Relaxed point defects in MgGeP2 (I-42d)

Each is one defect in a periodic cell, named by the atoms that it adds and removes. Nearby atoms may have rearranged, and its site needn't be the most stable one. Unless it was free, the lattice is the bulk crystal's, which may come from another functional.

One Ge vacancy (Ge15Mg16P32), relaxed in r2SCAN:
63
Lattice="-11.5307 0 0 0 -11.5307 0 17.296 17.296 10.6145" pbc="T T T"
Ge -8.635 -8.73 0.025
Mg -5.742 -5.83 0.021
Ge -8.642 -2.947 0.039
Mg -0.016 -0.015 0.016
Mg -5.759 -0.094 0.061
P -7.399 -7.234 1.345
P -1.679 -7.186 1.297
P -4.184 -4.316 1.349
P -1.62 -1.476 1.327
P 1.596 -4.355 1.368
P -7.385 -1.518 1.419
P -4.146 1.393 1.361
P 1.595 1.42 1.357
Mg 0.008 2.951 2.587
Ge 2.89 -5.784 2.69
Ge -2.896 -5.727 2.678
Mg 0 -2.868 2.695
Ge -2.833 -0.015 2.695
Ge 2.864 -0.012 2.686
Mg -5.762 2.863 2.652
Mg -5.707 -2.886 2.798
P -1.335 1.303 3.931
P -1.426 -4.485 4.043
P 4.363 1.222 3.991
P -4.33 4.502 3.982
P 1.443 4.479 4
P 4.294 -4.49 4.05
P 1.337 -1.153 4.07
P -4.162 -1.308 4.153
P -0.126 0.004 5.274
Ge 5.786 -0.046 5.341
Mg 2.893 2.847 5.302
Mg -2.868 2.865 5.275
Ge 0.018 5.749 5.343
Ge 5.766 5.753 5.336
Mg 2.767 8.644 5.374
Mg 8.825 8.625 5.58
P 1.173 1.369 6.5
P 7.039 1.432 6.633
P 10.234 4.306 6.639
P 4.484 10.061 6.645
P 4.493 4.312 6.663
P 1.145 7.231 6.708
P 7.043 7.176 6.692
Ge 11.143 8.703 7.833
Ge 11.504 2.828 7.912
Mg 2.767 11.459 7.928
Ge 5.75 2.853 7.985
Mg 2.828 5.783 7.952
Ge 5.739 8.615 7.974
Mg 8.596 11.537 8.012
Mg 8.64 5.712 8.052
P 12.82 9.831 9.19
P 4.269 13.085 9.247
P 7.192 4.089 9.343
P 12.956 4.09 9.252
P 4.295 7.372 9.314
P 7.237 9.856 9.278
P 10.112 13.081 9.292
P 10.099 7.272 9.395
Ge 14.319 8.65 10.577
Mg 5.756 11.509 10.59
Ge 14.398 14.379 10.607

One interstitial H atom (Ge12HMg12P24, charge +1), loosely relaxed in r2SCAN:
49
Lattice="2.8827 -8.648 -5.3072 2.8827 8.648 -5.3072 8.648 -2.8827 5.3072" pbc="T T T"
Mg 5.755 -2.902 -8.019
Ge 8.721 -0.098 -7.945
Mg 5.479 3.039 -7.836
P 4.307 -4.511 -6.682
P 7.188 -1.29 -6.675
P 4.287 1.223 -6.655
Ge 5.844 -5.722 -5.441
Mg 8.646 -2.888 -5.338
Mg 14.303 -2.872 -5.297
Ge 5.77 -0.007 -5.338
P 4.636 -7.255 -4.053
P 7.042 -4.335 -4.016
P 12.76 -4.347 -3.988
P 4.486 -1.452 -4.038
P 10.239 -1.435 -4.008
P 7.045 1.433 -4.027
P 4.48 4.305 -4.039
H 4.474 -6.264 -3.07
Mg 8.644 -5.79 -2.697
Ge 5.749 -2.891 -2.719
Ge 11.483 -2.901 -2.691
Mg 2.862 -0.022 -2.723
Mg 8.637 0.001 -2.678
Ge 5.772 2.875 -2.724
Mg 8.637 5.764 -2.643
P 10.049 -4.157 -1.364
P 4.304 -4.146 -1.37
P 7.184 -1.632 -1.383
P 4.334 1.59 -1.417
P 10.082 1.621 -1.354
P 7.184 4.133 -1.357
P 10.066 -9.886 -1.333
P 7.192 -7.381 -1.346
P 1.416 -1.569 -1.319
Mg 11.53 -5.751 -0.071
Mg 5.767 -0.009 -0.059
Ge 8.626 -8.631 -0.005
Mg 5.748 -5.754 -0.023
Ge 2.856 -2.879 -0.029
Ge 8.612 -2.888 -0.04
Mg 11.491 -0.021 -0.026
Ge 8.625 2.866 -0.035
P 9.873 -7.122 1.27
P 7.329 -4.296 1.298
P 4.184 -1.471 1.278
P 9.893 -1.462 1.287
P 7.361 1.421 1.287
Ge 8.6 -5.708 2.637
Ge 8.633 -0.021 2.604

One interstitial H atom (Ge12HMg12P24, charge -1), loosely relaxed in r2SCAN:
49
Lattice="2.8827 -8.648 -5.3072 2.8827 8.648 -5.3072 8.648 -2.8827 5.3072" pbc="T T T"
Mg 5.693 -2.967 -7.904
Ge 8.598 -0.044 -7.923
P 4.314 1.271 -6.673
P 7.161 -1.32 -6.619
P 4.406 -4.623 -6.511
Mg 8.65 -2.881 -5.303
Ge 5.747 0.007 -5.333
Ge 11.52 -0.001 -5.289
Ge 6.101 -5.997 -5.07
H 7.342 -6.897 -4.153
P 7.055 1.463 -4.051
P 12.818 -4.32 -3.972
P 4.436 -1.416 -4.038
P 10.249 -1.443 -3.965
P 4.475 4.354 -4.014
P 4.489 -7.227 -3.93
P 7.056 -4.201 -3.891
Mg 8.536 -5.863 -2.741
Mg 2.878 -5.73 -2.685
Ge 11.5 -2.913 -2.654
Ge 5.715 -2.784 -2.659
Mg 2.822 0.003 -2.746
Mg 8.608 0.01 -2.659
Ge 5.778 2.898 -2.736
P 4.342 1.583 -1.532
P 10.027 -4.18 -1.361
P 1.407 -1.572 -1.352
P 10.086 1.631 -1.358
P 10.073 -9.894 -1.339
P 7.156 -7.421 -1.279
P 4.288 -4.09 -1.349
P 7.118 -1.523 -1.275
P 7.197 4.148 -1.34
Mg 11.547 -5.809 -0.103
Mg 5.753 -5.718 -0.061
Mg 11.514 -11.492 0.004
Ge 2.846 -2.836 -0.017
Ge 8.61 -2.848 -0.048
Mg 11.526 0.001 -0.022
Ge 8.662 2.895 -0.005
Mg 5.659 0.181 0.092
P 9.912 -7.174 1.307
P 7.345 -4.293 1.294
P 4.124 -1.424 1.325
P 9.889 -1.422 1.287
P 7.442 1.461 1.349
Ge 8.627 -5.735 2.616
Mg 5.745 -2.858 2.64
Ge 8.71 0.037 2.696

One interstitial H atom (Ge12HMg12P24, atomic moments summing to 0.4 μB), loosely relaxed in r2SCAN:
49
Lattice="2.8827 -8.648 -5.3072 2.8827 8.648 -5.3072 8.648 -2.8827 5.3072" pbc="T T T"
Mg 5.76 -2.95 -7.934
Ge 8.601 -0.004 -7.931
Mg 5.678 2.903 -7.848
P 4.23 -4.464 -6.584
P 7.178 -1.304 -6.621
P 4.255 1.235 -6.587
Mg 8.599 -2.934 -5.297
Mg 14.352 -2.905 -5.256
Ge 5.757 -0.006 -5.311
Ge 11.502 -0.016 -5.273
Ge 5.74 5.776 -5.289
Ge 5.555 -5.759 -5.183
P 7.126 1.431 -4.096
P 10.227 -1.483 -3.975
P 4.517 4.297 -3.984
P 12.779 -4.379 -3.934
P 6.954 -4.338 -3.948
P 4.485 -1.405 -3.937
P 4.338 -7.229 -3.841
Ge 5.892 2.871 -2.754
Mg 8.648 -0.001 -2.668
Mg 8.615 -5.767 -2.648
Ge 5.753 -2.865 -2.634
Ge 11.501 -2.915 -2.641
Mg 2.889 -0.019 -2.568
Ge 11.496 2.893 -2.638
P 10.063 -9.922 -1.287
P 7.211 -7.407 -1.329
P 10.047 -4.155 -1.304
P 4.302 -4.113 -1.312
P 1.403 -1.605 -1.29
P 7.217 -1.604 -1.313
P 10.066 1.614 -1.306
P 4.298 1.816 -1.322
P 7.219 4.165 -1.336
H 5.192 2.074 -0.239
Mg 5.808 -5.727 -0.07
Ge 8.655 -2.861 0.044
Mg 5.732 -0.055 -0.038
Mg 11.501 0.001 0.033
Ge 8.617 2.873 0.01
Mg 11.483 -5.73 0.064
P 7.357 -4.302 1.342
P 4.118 -1.412 1.331
P 7.32 1.424 1.313
P 9.885 -7.208 1.368
P 9.935 -1.423 1.409
Mg 5.746 -2.85 2.653
Ge 8.598 0.005 2.688
